Relaxed point defects in Nb2Cd4O9 (P-3c1)

Each is one defect in a periodic cell, named by the atoms that it adds and removes. Nearby atoms may have rearranged, and its site needn't be the most stable one. Unless it was free, the lattice is the bulk crystal's, which may come from another functional.

F in place of one O atom (Cd24FNb12O53, charge -1), relaxed in r2SCAN:
90
Lattice="8.3362 4.8129 0 0 9.6259 0 0 0 14.5846" pbc="T T T"
Cd 0.008 3.211 0.331
Cd 2.774 8.032 0.318
Cd 5.529 12.796 0.288
O 3.498 3.268 1.227
O 6.575 4.941 1.23
O 1.018 1.415 1.305
O 1.032 4.973 1.274
O 3.791 6.268 1.277
O 0.744 8.05 1.286
O 6.3 8.022 1.277
O 3.816 9.791 1.254
O 6.557 11.06 1.292
Nb 8.271 4.81 2.017
Nb 2.785 4.855 2.075
Nb 5.553 9.608 2.076
Cd 2.832 1.684 2.827
Cd 8.334 11.21 2.943
Cd 5.593 6.424 3.021
O 2.027 3.523 3.637
O 4.253 4.807 3.641
O 7.724 6.032 3.639
O 4.799 8.354 3.636
F 1.635 9.594 3.618
O 7.006 9.627 3.643
O 4.803 10.899 3.65
O 7.696 13.188 3.641
O 2.038 6.071 3.65
Cd 8.322 8.03 4.333
Cd 5.589 12.823 4.28
Cd 2.843 7.915 4.469
Nb 2.776 4.748 5.201
Nb 5.551 9.64 5.2
Nb 8.273 4.796 5.257
O 0.751 1.546 5.991
O 3.779 3.341 6.021
O 1.035 4.624 6.021
O 1.019 8.187 5.969
O 6.547 8.185 6.002
O 3.826 9.436 6.042
O 6.3 11.22 6.005
O 6.586 4.662 6.064
O 3.496 6.327 6.059
Cd 0.009 6.399 6.957
Cd 5.527 6.442 6.997
Cd 2.772 11.201 6.973
Cd 2.765 8.007 7.632
Cd 8.327 8.014 7.575
Cd 5.537 12.812 7.597
O 2.026 3.214 8.572
O 4.51 4.949 8.582
O 1.766 6.231 8.57
O 7.332 6.244 8.562
O 4.805 8.028 8.595
O 1.726 9.771 8.566
O 7.283 9.772 8.559
O 4.546 11.043 8.57
O 7.593 12.852 8.554
Nb 2.766 4.792 9.369
Nb 8.32 4.808 9.366
Nb 5.554 9.62 9.372
Cd 5.543 6.41 10.231
Cd 2.766 11.217 10.222
Cd 8.329 11.225 10.209
O 0.723 1.267 10.94
O 3.492 3.532 10.945
O 1.3 4.809 10.94
O 6.856 4.804 10.936
O 3.499 6.082 10.942
O 0.72 8.349 10.938
O 6.285 8.347 10.948
O 4.084 9.62 10.94
O 6.289 10.893 10.935
Cd 5.54 3.2 11.646
Cd 2.765 8.02 11.654
Cd 8.331 8.014 11.665
Nb 2.767 4.818 12.513
Nb 8.319 4.802 12.51
Nb 5.554 9.616 12.511
O 1.757 3.38 13.302
O 4.514 4.669 13.296
O 2.035 6.395 13.321
O 7.596 6.383 13.328
O 4.539 8.193 13.3
O 1.727 9.469 13.306
O 7.29 9.474 13.313
O 4.809 11.206 13.296
O 7.321 12.994 13.304
Cd 2.763 1.603 14.237
Cd 5.539 6.428 14.279
Cd 8.329 11.225 14.291

F in place of one O atom (Cd24FNb12O53, atomic moments summing to 0.9 μB), loosely relaxed in r2SCAN:
90
Lattice="8.3362 4.8129 0 0 9.6259 0 0 0 14.5846" pbc="T T T"
Cd 5.564 3.219 0.328
Cd 2.787 8.033 0.329
Cd 8.296 8.087 0.255
F 0.985 1.465 1.254
O 3.493 3.205 1.267
O 1.047 4.931 1.272
O 6.554 4.984 1.313
O 3.774 6.232 1.274
O 0.786 7.999 1.31
O 6.284 8.058 1.263
O 3.802 9.818 1.263
O 6.563 11.045 1.272
Nb 2.79 4.804 2.076
Nb 5.541 9.636 2.069
Nb 8.231 14.282 2.215
Cd 0.007 6.319 2.924
Cd 5.532 6.438 2.935
Cd 2.811 11.237 2.951
O 2.036 3.528 3.648
O 4.243 4.794 3.645
O 2.057 6.068 3.646
O 4.772 8.362 3.629
O 6.997 9.576 3.647
O 1.48 9.672 3.626
O 4.85 10.898 3.645
O 7.565 6.108 3.677
O 7.556 13.03 3.658
Cd 0.004 3.207 4.391
Cd 5.531 3.202 4.436
Cd 2.745 8.024 4.372
Nb 0.001 0.034 5.195
Nb 2.774 4.819 5.219
Nb 5.551 9.612 5.217
O 0.736 1.58 6.046
O 3.761 3.39 6.042
O 6.597 4.643 6.021
O 1.04 4.668 6.025
O 3.518 6.392 6.015
O 0.995 8.196 5.996
O 6.544 8.188 6.03
O 3.811 9.472 6.015
O 6.282 11.183 6.032
Cd 5.561 6.405 6.985
Cd 2.782 11.229 6.996
Cd 8.333 11.253 6.977
Cd 0 3.221 7.613
Cd 5.57 3.221 7.622
Cd 2.771 8.03 7.595
O 2.04 3.243 8.585
O 4.516 4.98 8.575
O 1.783 6.252 8.568
O 7.345 6.252 8.581
O 4.818 8.059 8.567
O 1.74 9.787 8.583
O 7.293 9.795 8.56
O 4.558 11.066 8.562
O 7.606 12.874 8.595
Nb 0.007 0.015 9.391
Nb 2.778 4.826 9.374
Nb 5.56 9.638 9.361
Cd 2.792 1.619 10.223
Cd 0.006 6.436 10.227
Cd 5.558 6.435 10.216
O 3.516 3.563 10.949
O 1.322 4.835 10.942
O 3.519 6.102 10.946
O 6.297 8.379 10.933
O 4.1 9.635 10.944
O 6.287 10.922 10.92
O 0.755 1.287 10.963
O 6.883 4.854 10.968
O 0.73 8.378 10.972
Cd 0.008 3.223 11.636
Cd 5.573 3.236 11.657
Cd 2.78 8.038 11.673
Nb 0.009 0.026 12.545
Nb 2.784 4.828 12.515
Nb 5.568 9.639 12.5
O 1.774 3.397 13.307
O 4.515 4.667 13.323
O 2.058 6.409 13.317
O 4.573 8.219 13.317
O 1.745 9.512 13.349
O 7.32 9.527 13.276
O 4.864 11.232 13.303
O 7.337 13.04 13.326
O 7.617 6.425 13.351
Cd 2.829 1.635 14.222
Cd 5.557 6.418 14.285
Cd 0.019 6.458 14.286

F in place of one O atom (Cd56FNb28O125, charge +1), loosely relaxed in r2SCAN:
210
Lattice="2.7787 14.4388 0 -11.115 9.6259 0 -2.7787 4.8129 14.5846" pbc="T T T"
Cd -0.049 3.273 0.239
Cd -8.313 8.008 0.301
Cd -2.79 8.006 0.308
Cd -5.564 12.827 0.321
Cd -0.017 12.797 0.29
Cd -8.334 17.624 0.309
Cd -2.777 17.63 0.307
O -7.591 22.475 1.243
O -2.038 3.213 1.278
O -4.516 4.951 1.267
O -1.785 6.221 1.264
O -4.841 8.041 1.257
O 0.733 8.031 1.266
O -7.329 9.793 1.279
O -1.74 9.762 1.261
F -10.187 11.033 1.299
O -4.568 11.038 1.268
O 1.009 11.036 1.286
O -7.646 12.803 1.261
O -2.046 12.842 1.272
O -10.088 14.562 1.269
O -4.517 14.573 1.275
O 1.042 14.555 1.278
O -7.346 15.826 1.262
O -1.778 15.847 1.275
O -4.82 17.648 1.264
O -7.283 19.383 1.256
O -4.555 20.661 1.265
Nb -2.786 4.801 2.072
Nb -5.573 9.615 2.063
Nb -0.013 9.604 2.068
Nb -8.348 14.405 2.065
Nb -2.781 14.421 2.074
Nb -5.543 19.227 2.062
Nb -8.449 23.857 2.191
Cd -5.56 6.409 2.922
Cd -0.009 6.4 2.919
Cd -2.786 11.206 2.918
Cd -5.571 16.019 2.923
Cd -0.016 16.042 2.927
Cd -8.328 20.735 2.918
Cd -8.31 11.205 2.97
O -1.321 4.797 3.645
O -3.516 6.066 3.642
O -6.308 8.348 3.633
O -0.748 8.337 3.638
O -9.676 9.621 3.614
O -4.103 9.6 3.632
O -6.271 10.889 3.645
O -0.735 10.871 3.642
O -9.093 13.125 3.637
O -3.5 13.15 3.649
O -6.884 14.399 3.629
O -1.306 14.425 3.649
O -9.08 15.668 3.635
O -3.517 15.691 3.645
O 2.035 15.67 3.649
O -6.302 17.968 3.634
O -0.745 17.972 3.645
O -9.665 19.195 3.649
O -4.097 19.238 3.639
O -6.289 20.515 3.632
O -9.098 22.703 3.638
Cd -8.344 8.011 4.364
Cd -2.787 8.004 4.366
Cd -11.133 12.822 4.372
Cd -5.547 12.825 4.376
Cd -0.045 12.803 4.409
Cd -8.34 17.602 4.373
Cd -2.789 17.633 4.369
Nb -2.786 4.798 5.22
Nb -5.556 9.609 5.214
Nb -0.009 9.595 5.22
Nb -8.345 14.41 5.212
Nb -2.783 14.432 5.22
Nb -5.564 19.236 5.212
Nb -8.331 24.096 5.256
O -1.782 3.369 6.021
O -2.048 6.374 6.02
O -4.565 8.18 6.015
O -7.303 9.461 6.001
O -1.742 9.452 6.019
O -10.372 11.199 6.049
O -4.821 11.184 6.02
O -7.338 12.99 6.01
O -1.787 13.006 6.036
O -10.076 14.262 6.02
O -4.517 14.277 6.019
O 1.044 14.274 6.004
O -7.606 15.988 6.01
O -2.043 16.008 6.018
O -10.122 17.8 6.022
O -4.566 17.814 6.017
O -7.303 19.085 6.005
O -1.74 19.084 6.023
O -10.387 20.809 6.015
O -4.833 20.817 6.011
O -7.352 22.629 5.987
Cd -5.565 6.402 6.978
Cd -8.317 11.218 6.997
Cd -2.779 11.212 6.983
Cd -11.122 16.022 6.982
Cd -5.563 16.033 6.978
Cd -0.009 16.037 6.992
Cd -8.343 20.838 6.975
Cd -2.782 8.003 7.604
Cd -11.122 12.836 7.628
Cd -5.551 12.825 7.606
Cd -0.004 12.817 7.622
Cd -8.34 17.633 7.6
Cd -2.782 17.639 7.608
Cd -5.56 22.447 7.598
O -3.781 6.227 8.575
O -6.297 8.037 8.552
O -0.74 8.032 8.567
O -9.385 9.762 8.552
O -3.821 9.762 8.558
O -6.554 11.042 8.557
O -1 11.033 8.565
O -9.072 12.848 8.564
O -3.51 12.851 8.562
O -12.17 14.585 8.581
O -6.604 14.58 8.552
O -1.04 14.584 8.561
O -9.34 15.851 8.554
O -3.777 15.854 8.555
O -6.299 17.664 8.558
O -0.742 17.669 8.587
O -9.385 19.389 8.561
O -3.829 19.395 8.56
O -6.563 20.666 8.55
O -9.07 22.477 8.55
O -9.339 25.479 8.556
Nb -2.787 4.807 9.393
Nb -5.556 9.612 9.357
Nb -8.336 14.431 9.36
Nb -2.777 14.431 9.362
Nb -11.116 19.234 9.37
Nb -5.565 19.243 9.363
Nb -8.338 24.054 9.363
Cd -8.34 11.219 10.213
Cd -2.78 11.219 10.217
Cd -11.115 16.03 10.215
Cd -5.555 16.036 10.208
Cd 0.004 16.038 10.225
Cd -8.34 20.845 10.21
Cd -2.79 20.846 10.212
O -4.832 8.344 10.931
O -7.03 9.613 10.929
O -1.468 9.615 10.941
O -10.384 10.886 10.934
O -4.832 10.888 10.921
O -7.599 13.157 10.93
O -2.046 13.159 10.935
O -9.802 14.428 10.936
O -4.243 14.433 10.929
O -7.6 15.696 10.927
O -2.044 15.703 10.936
O -10.385 17.965 10.946
O -4.825 17.974 10.933
O -7.027 19.243 10.935
O -10.381 20.505 10.944
O -4.831 20.513 10.933
O -7.608 22.784 10.932
O -9.805 24.052 10.934
O -2.039 6.074 10.967
O -1.466 19.264 10.97
O -10.385 27.602 10.971
Cd -2.788 8.013 11.637
Cd -5.551 12.826 11.646
Cd -11.113 12.827 11.664
Cd -8.333 17.637 11.653
Cd -2.777 17.642 11.651
Cd -11.117 22.446 11.656
Cd -5.563 22.448 11.657
Nb -2.776 4.814 12.538
Nb -5.576 9.626 12.493
Nb -8.318 14.42 12.495
Nb -2.782 14.429 12.5
Nb -11.121 19.237 12.509
Nb -5.557 19.24 12.505
Nb -8.338 24.051 12.505
O -6.555 8.194 13.312
O -3.826 9.501 13.273
O -6.304 11.2 13.304
O -9.333 13.008 13.308
O -3.788 13.01 13.305
O -6.591 14.269 13.306
O -1.051 14.266 13.312
O -9.026 16.011 13.303
O -3.519 16.007 13.307
O -12.126 17.808 13.325
O -6.557 17.82 13.313
O -0.996 17.819 13.326
O -9.391 19.078 13.321
O -3.822 19.086 13.313
O -11.853 20.813 13.316
O -6.291 20.818 13.313
O -9.336 22.625 13.309
O -6.605 23.897 13.309
O -9.068 25.635 13.309
O -3.501 6.39 13.367
O -12.161 14.303 13.365
Cd -11.057 16.048 14.208
Cd -11.117 25.642 14.246
Cd -8.34 11.214 14.262
Cd -2.783 11.243 14.262
Cd -5.568 16.031 14.264
Cd -8.336 20.838 14.262
Cd -2.791 20.844 14.269

F in place of one O atom (Cd24FNb12O53, charge +1), loosely relaxed in HSE06:
90
Lattice="8.3362 4.8129 0 0 9.6259 0 0 0 14.5846" pbc="T T T"
Cd 8.285 8.102 0.231
Cd 2.816 8.015 0.3
Cd 5.549 12.809 0.291
O 0.751 8.067 1.242
F 0.911 1.409 1.319
O 3.481 3.195 1.262
O 1.062 4.929 1.27
O 6.611 4.93 1.292
O 3.774 6.201 1.273
O 6.279 8.055 1.27
O 3.809 9.8 1.274
O 6.564 11.029 1.285
Nb 2.793 4.782 2.072
Nb 5.54 9.623 2.075
Nb 8.225 14.237 2.201
Cd 0.006 6.284 2.919
Cd 5.536 6.43 2.938
Cd 2.816 11.212 2.976
O 2.035 3.513 3.637
O 4.238 4.786 3.628
O 2.051 6.059 3.625
O 4.784 8.361 3.626
O 1.431 9.637 3.619
O 6.996 9.563 3.64
O 4.861 10.89 3.638
O 7.584 13.075 3.619
O 7.588 6.034 3.66
Cd -0.001 3.188 4.372
Cd 5.528 3.199 4.433
Cd 2.757 8.01 4.365
Nb 2.772 4.813 5.202
Nb 5.557 9.609 5.206
Nb 0.018 0.051 5.253
O 3.763 3.403 6.022
O 1.052 4.662 5.999
O 6.625 4.663 5.997
O 3.508 6.374 5.995
O 0.978 8.211 5.98
O 6.545 8.189 6.005
O 3.827 9.472 5.998
O 6.287 11.177 6.008
O 0.756 1.571 6.055
Cd 0.001 6.422 6.976
Cd 5.549 6.419 6.989
Cd 2.814 11.236 7.012
Cd 0.005 3.227 7.636
Cd 5.571 3.217 7.642
Cd 2.785 8.03 7.615
O 2.05 3.259 8.589
O 4.508 4.974 8.568
O 1.798 6.24 8.561
O 7.364 6.234 8.572
O 4.83 8.069 8.57
O 1.727 9.78 8.579
O 7.284 9.79 8.559
O 4.574 11.054 8.565
O 7.615 12.887 8.582
Nb 0.01 0.01 9.395
Nb 2.785 4.828 9.378
Nb 5.567 9.636 9.366
Cd 2.794 1.617 10.228
Cd 0.009 6.433 10.227
Cd 5.562 6.429 10.218
O 3.517 3.562 10.945
O 1.329 4.831 10.938
O 3.522 6.091 10.941
O 6.301 8.375 10.925
O 4.105 9.63 10.933
O 6.291 10.912 10.913
O 0.756 1.279 10.96
O 6.89 4.848 10.959
O 0.733 8.375 10.966
Cd 0.014 3.219 11.614
Cd 5.577 3.229 11.633
Cd 2.784 8.029 11.647
Nb 0.014 0.023 12.519
Nb 2.787 4.818 12.494
Nb 5.567 9.63 12.47
O 1.787 3.401 13.308
O 4.502 4.661 13.313
O 2.068 6.389 13.306
O 4.587 8.221 13.3
O 1.73 9.514 13.348
O 7.301 9.518 13.261
O 4.867 11.206 13.286
O 7.353 13.046 13.307
O 7.629 6.399 13.356
Cd 0.015 6.44 14.226
Cd 2.837 11.251 14.191
Cd 5.557 6.409 14.252

F in place of one O atom (Cd24FNb12O53, atomic moments summing to 0.9 μB), relaxed in HSE06:
90
Lattice="8.3362 4.8129 0 0 9.6259 0 0 0 14.5846" pbc="T T T"
Cd 8.287 8.092 0.238
Cd 5.561 3.224 0.326
Cd 2.762 8.042 0.359
F 1.022 1.429 1.185
O 3.501 3.21 1.28
O 1.058 4.888 1.287
O 6.551 5.005 1.285
O 3.753 6.207 1.283
O 0.787 7.943 1.308
O 6.288 8.073 1.28
O 3.819 9.806 1.287
O 6.529 11.043 1.28
Nb 2.784 4.788 2.085
Nb 5.546 9.635 2.084
Nb 8.199 14.305 2.186
Cd 0.016 6.366 2.904
Cd 5.528 6.425 2.945
Cd 2.796 11.213 2.963
O 4.236 4.779 3.65
O 4.786 8.356 3.64
O 7 9.606 3.65
O 1.426 9.659 3.63
O 2.036 3.511 3.655
O 2.062 6.047 3.65
O 7.547 6.066 3.734
O 4.837 10.885 3.657
O 7.584 13.083 3.7
Cd 2.737 8.026 4.344
Cd 8.328 8.016 4.364
Cd 5.541 12.821 4.418
Nb 2.776 4.811 5.214
Nb 8.328 4.846 5.24
Nb 5.552 9.614 5.214
O 3.764 3.393 6.028
O 1.051 4.661 6.012
O 3.514 6.372 6.006
O 0.99 8.21 5.999
O 6.536 8.196 6.019
O 3.823 9.472 6.007
O 6.282 11.169 6.032
O 0.742 1.562 6.062
O 6.62 4.648 6.059
Cd 0.001 6.428 6.965
Cd 5.554 6.417 6.984
Cd 2.793 11.232 6.991
Cd 0.002 3.223 7.621
Cd 5.565 3.216 7.638
Cd 2.78 8.033 7.601
O 2.047 3.263 8.586
O 4.507 4.978 8.575
O 1.796 6.246 8.563
O 7.359 6.245 8.589
O 4.822 8.075 8.583
O 1.728 9.781 8.588
O 7.281 9.788 8.569
O 4.568 11.055 8.572
O 7.611 12.886 8.597
Nb 0.009 0.014 9.393
Nb 2.781 4.831 9.373
Nb 5.562 9.64 9.372
Cd 2.792 1.622 10.228
Cd 0.009 6.44 10.23
Cd 5.559 6.436 10.223
O 3.519 3.571 10.939
O 1.327 4.835 10.932
O 3.516 6.104 10.941
O 6.296 8.384 10.943
O 4.106 9.641 10.948
O 6.291 10.919 10.922
O 0.749 1.29 10.953
O 6.886 4.852 10.96
O 0.729 8.386 10.97
Cd 0.013 3.23 11.627
Cd 5.574 3.237 11.653
Cd 2.782 8.043 11.675
Nb 0.007 0.036 12.529
Nb 2.787 4.83 12.502
Nb 5.573 9.643 12.496
O 1.793 3.405 13.296
O 4.504 4.679 13.309
O 2.061 6.392 13.298
O 7.612 6.421 13.336
O 4.583 8.246 13.323
O 1.73 9.527 13.323
O 7.307 9.545 13.279
O 4.868 11.227 13.291
O 7.35 13.065 13.32
Cd 2.846 11.26 14.201
Cd 5.539 6.433 14.276
Cd 0.028 6.473 14.293

F in place of one O atom (Cd24FNb12O53, charge -1), relaxed in HSE06:
90
Lattice="8.3362 4.8129 0 0 9.6259 0 0 0 14.5846" pbc="T T T"
Cd 0.17 3.159 0.241
Cd 2.787 8.119 0.278
Cd 5.506 12.77 0.26
O 6.577 4.87 1.349
O 1.122 4.991 1.29
O 3.798 6.304 1.291
O 0.735 8.028 1.29
O 6.35 8.042 1.309
O 6.571 11.032 1.306
O 3.634 3.333 1.428
O 3.866 9.693 1.419
F 0.76 1.343 1.645
Nb 2.839 4.888 2.114
Nb 5.611 9.59 2.11
Nb 8.166 14.141 2.28
Cd 0.029 6.258 2.931
Cd 5.558 6.44 2.938
Cd 2.808 11.213 2.876
O 2.059 3.524 3.679
O 4.252 4.857 3.728
O 2.059 6.087 3.692
O 4.832 8.336 3.714
O 1.412 9.609 3.711
O 7.026 9.558 3.696
O 4.849 10.866 3.696
O 7.576 13.004 3.741
O 7.52 5.969 3.781
Cd 0.018 3.133 4.351
Cd 5.488 3.194 4.443
Cd 2.78 8.036 4.389
Nb 2.765 4.809 5.242
Nb 5.55 9.608 5.246
Nb 0.02 0.04 5.318
O 1.031 4.658 6.009
O 3.495 6.381 6.027
O 0.998 8.204 6.04
O 6.559 8.186 6.032
O 6.28 11.177 6.043
O 0.754 1.574 6.1
O 3.761 3.401 6.062
O 6.622 4.626 6.064
O 3.833 9.473 6.057
Cd 5.544 6.419 6.962
Cd 2.813 11.238 7.028
Cd 8.326 11.238 6.954
Cd 2.789 8.038 7.631
Cd 8.319 8.055 7.629
Cd 5.564 3.231 7.669
O 2.036 3.259 8.541
O 4.507 5.019 8.528
O 1.784 6.254 8.481
O 7.619 12.896 8.547
O 7.349 6.252 8.552
O 4.832 8.089 8.566
O 1.742 9.798 8.575
O 7.268 9.804 8.553
O 4.563 11.08 8.585
Nb 2.761 4.839 9.306
Nb 0.013 0.027 9.358
Nb 5.553 9.651 9.372
Cd 5.578 6.434 10.201
Cd 8.32 11.264 10.179
Cd 2.774 1.671 10.287
O 3.572 3.638 10.835
O 1.337 4.888 10.817
O 3.504 6.188 10.838
O 0.714 1.295 10.913
O 6.86 4.797 10.882
O 0.713 8.38 10.889
O 6.293 8.384 10.914
O 4.092 9.658 10.918
O 6.29 10.915 10.91
Cd 0.018 3.264 11.622
Cd 2.752 8.095 11.64
Cd 5.549 3.208 11.657
Nb 2.858 4.974 12.408
Nb 8.279 4.784 12.479
Nb 5.555 9.634 12.495
O 1.813 3.566 12.994
O 4.542 4.718 13.285
O 7.555 6.353 13.259
O 2.064 6.471 13.288
O 4.577 8.217 13.299
O 1.653 9.438 13.257
O 7.276 9.508 13.27
O 4.807 11.19 13.266
O 7.321 12.984 13.305
Cd 2.636 1.749 14.222
Cd 0.029 6.385 14.245
Cd 5.587 6.446 14.301
